Relaxed point defects in ScPt7 (Fm-3m)

Each is one defect in a periodic cell, named by the atoms that it adds and removes. Nearby atoms may have rearranged, and its site needn't be the most stable one. Unless it was free, the lattice is the bulk crystal's, which may come from another functional.

One Pt vacancy (Pt41Sc6), relaxed in r2SCAN:
47
Lattice="7.924 3.962 -3.962 3.962 -7.924 -3.962 -7.924 3.962 -3.962" pbc="T T T"
Pt 3.97 -1.967 -9.909
Pt 1.993 0.039 -9.904
Pt 1.986 3.93 -9.905
Pt 3.966 0.069 -7.993
Pt 1.993 1.98 -7.963
Pt 0.002 -3.951 -7.916
Pt 7.922 -3.954 -7.913
Pt -1.993 -1.98 -7.885
Pt 1.997 -1.962 -7.933
Pt 5.933 -1.964 -7.938
Pt 9.91 -1.981 -7.892
Sc 0 0 -7.924
Pt -1.997 1.962 -7.915
Pt -0.002 3.951 -7.932
Sc -3.962 -3.873 -7.835
Pt 1.997 0.009 -5.962
Pt 5.933 0.014 -5.96
Pt 3.97 1.985 -5.957
Pt 1.996 3.952 -5.962
Pt 3.954 -5.947 -5.929
Pt 1.991 -3.976 -5.926
Pt 5.927 -3.971 -5.924
Pt -1.986 -3.93 -5.943
Pt 0.012 -1.984 -5.94
Pt 3.962 -1.981 -5.943
Pt 7.912 -1.978 -5.946
Pt -1.993 -0.039 -5.944
Pt -3.97 1.967 -5.939
Pt 0 1.998 -5.926
Pt -1.981 3.962 -5.943
Sc -3.962 -0.089 -4.051
Sc 0 -3.962 -3.962
Pt -1.986 -1.981 -3.994
Pt 0.002 -0.008 -3.973
Sc 3.962 0.001 -3.961
Pt -5.943 1.981 -3.962
Pt -1.996 1.962 -3.972
Pt 1.981 1.981 -3.962
Pt 5.958 2 -3.952
Sc 0 3.961 -3.963
Pt 3.958 -4.031 -3.893
Pt 1.991 -1.998 -3.948
Pt -1.981 0 -1.981
Pt 1.966 0.01 -1.962
Pt -3.962 1.943 -2.019
Pt 3.962 1.964 -1.998
Pt 0 -1.943 -1.943
